Relaxed structures from a DFT study of these cases:
- bulk wurtzite AlN; stress-free
- bulk rock-salt TiN; stress-free
- a shorted capacitor of wurtzite AlN (0001) between N-ended TiN(111) electrodes; 8 cation planes thick, rock-salt TiN strained to fit the film, abrupt single-domain model

They can include metastable forms, forms that only their symmetry keeps from distorting, and reference structures, such as a clean host or a free molecule. Many lattices were held, and may come from another functional. Learned potentials proposed many of the starting structures, and made any amorphous part.

A periodic stack of film and electrode (8 Al, 14 N and 5 Ti atoms), relaxed in r2SCAN+rVV10 with its third lattice vector free:
27
Lattice="3.1007 0 0 -1.5503 2.6853 0 1.5753 0.8987 33.6608" pbc="T T T"
N 1.563 2.692 1.757
Al 1.563 0.903 2.364
N 1.561 0.904 4.256
Al 1.561 2.695 4.849
N 1.559 2.696 6.742
Al 1.558 0.906 7.337
N 1.556 0.907 9.229
Al 1.556 2.697 9.822
N 1.554 2.697 11.714
Al 1.554 0.907 12.308
N 1.554 0.908 14.201
Al 1.555 2.698 14.795
N 1.554 2.697 16.687
Al 1.554 0.906 17.277
N 1.556 0.902 19.167
Ti 3.109 1.825 20.125
N 1.562 2.683 21.388
Ti 1.563 0.899 22.601
N 3.118 1.791 23.784
Ti 1.574 2.672 24.953
N 1.575 0.899 26.113
Ti 3.126 1.79 27.545
N 1.578 2.688 28.326
N 1.582 0.902 30.579
Ti 1.588 2.694 30.913
N 1.588 2.694 32.938
Al 1.588 0.904 33.512
